Relaxed structures from a DFT study of the aqueous cleavage of the Si-N bond of Si(OH)F2-NHSiH3 (a cluster model of silicon nitride) by HF with H3O⁺; 3 further explicit waters, its parts already together

They can include metastable forms and fragments. Learned potentials proposed many of the starting structures.

The reactants' complex (3 F, 15 H, 1 N, 5 O and 2 Si atoms, charge +1, singlet), relaxed in B3LYP-D4 in a continuum of water:
26
pbc="F F F"
O -0.197 0.005 1.651
Si 0.065 1.507 1.094
F -1.383 2.194 1.181
F 0.946 2.355 2.13
N 0.774 1.583 -0.421
Si 1.911 2.704 -1.121
F -0.415 -0.581 -2.037
O -2.511 -1.148 1.289
O -2.889 -0.441 -1.031
O 0.593 -2.537 -1.15
O 1.63 -1.854 1.255
H 0.517 -0.694 1.547
H 0.426 0.863 -1.07
H 1.338 3.327 -2.34
H 2.201 3.747 -0.112
H 3.167 2.011 -1.5
H 0.054 -1.459 -1.652
H -1.631 -0.718 1.537
H -3.194 -0.796 1.888
H -2.727 -0.821 0.265
H -1.995 -0.456 -1.455
H -3.189 0.482 -1.075
H 1.027 -2.329 -0.28
H 1.295 -2.872 -1.732
H 2.539 -1.51 1.219
H 1.647 -2.562 1.92

The products' complex (3 F, 15 H, 1 N, 5 O and 2 Si atoms, charge +1, singlet), relaxed in B3LYP-D4 in a continuum of water:
26
pbc="F F F"
O 0.906 -1.458 -1.785
Si 2.116 -0.569 -1.053
F 3.244 -1.825 -1.239
F 0.989 0.702 -0.865
N -1.664 -0.827 -0.932
Si -2.082 0.86 -1.511
F 3.05 0.414 -1.965
O 0.621 2.646 1.077
O -1.546 -0.822 1.958
O 0.725 0.421 2.335
O 2.338 -0.568 0.614
H -2.327 -1.535 -1.276
H -0.709 -1.125 -1.257
H -1.393 1.042 -2.8
H -3.551 0.865 -1.661
H -1.635 1.79 -0.463
H -0.162 -0.059 2.231
H 0.753 2.186 0.222
H 1.147 -2.361 -2.039
H 0.606 1.366 1.95
H -1.559 -1.707 2.36
H -0.255 3.058 1.01
H 1.383 -0.025 1.685
H -1.664 -0.894 0.11
H -2.305 -0.355 2.347
H 2.974 -1.22 0.947

An intermediate (3 F, 15 H, 1 N, 5 O and 2 Si atoms, charge +1, singlet), relaxed in B3LYP-D4 in a continuum of water:
26
pbc="F F F"
O -0.19 0.436 0.645
Si -0.552 1.206 -0.759
F -1.731 0.1 -1.237
F -1.619 2.43 -0.811
N 0.814 2.522 -0.279
Si 0.814 3.115 1.441
F 0.294 0.937 -2.123
O -1.555 -1.823 1.434
O 0.238 -2.944 -0.125
O 2.064 -1.261 0.516
O -0.723 -2.234 -2.384
H -0.748 -0.334 0.912
H 1.735 2.112 -0.485
H -0.588 3.202 1.888
H 1.449 4.45 1.429
H 1.608 2.159 2.232
H 2.676 -1.006 -0.193
H -1.544 -2.022 2.385
H -2.481 -1.921 1.156
H 0.743 3.316 -0.929
H -0.121 -2.708 -1.064
H -0.48 -2.637 0.514
H 1.038 -2.324 0.068
H 1.461 -0.494 0.631
H -1.388 -2.851 -2.728
H -1.215 -1.426 -2.137

An intermediate (3 F, 15 H, 1 N, 5 O and 2 Si atoms, charge +1, singlet), relaxed in B3LYP-D4 in a continuum of water:
26
pbc="F F F"
O 0.385 -1.294 1.037
Si 0.391 -1.737 -0.666
F -1.291 -1.7 -0.575
F 0.346 -3.325 -1.031
N 0.425 -0.471 -1.853
Si -0.952 0.021 -2.827
F 2.065 -1.792 -0.541
O 1.002 1.719 -0.171
O -1.712 -0.259 2.105
O 2.268 0.378 1.769
O -1.226 2.164 0.851
H -0.473 -0.938 1.469
H 1.322 -0.389 -2.337
H -1.924 0.771 -2
H -0.417 0.916 -3.883
H -1.64 -1.123 -3.47
H 1.576 1.343 0.56
H 3.202 0.141 1.642
H -1.493 1.329 1.305
H -1.886 2.304 0.152
H 0.836 0.966 -0.821
H -1.686 -0.225 3.076
H 1.174 -0.781 1.401
H 2.206 0.743 2.667
H -2.548 -0.701 1.88
H 0.052 1.937 0.262

An intermediate (3 F, 15 H, 1 N, 5 O and 2 Si atoms, charge +1, singlet), relaxed in B3LYP-D4 in a continuum of water:
26
pbc="F F F"
O -1.217 1.564 -0.537
Si -0.134 1.827 0.735
F -1.418 1.711 1.853
F 1.12 1.957 -0.428
N 0.725 0.536 1.556
Si 0.339 0.004 3.189
F 0.122 3.382 1.173
O -1.539 -2.152 -1.23
O 1.712 -0.139 -2.036
O -0.853 0.048 -2.534
O 0.763 -1.599 -0.091
H -2.14 1.464 -0.254
H 1.734 0.576 1.386
H 1.451 -0.888 3.604
H 0.241 1.118 4.161
H -0.922 -0.769 3.19
H -1.601 -3.015 -1.673
H 2.505 -0.231 -2.589
H -1.204 -0.824 -2.177
H -2.344 -2.07 -0.691
H -0.147 -1.872 -0.438
H 1.781 0.711 -1.55
H -1.013 0.724 -1.76
H 0.148 -0.059 -2.564
H 0.643 -0.82 0.577
H 1.248 -1.182 -0.874
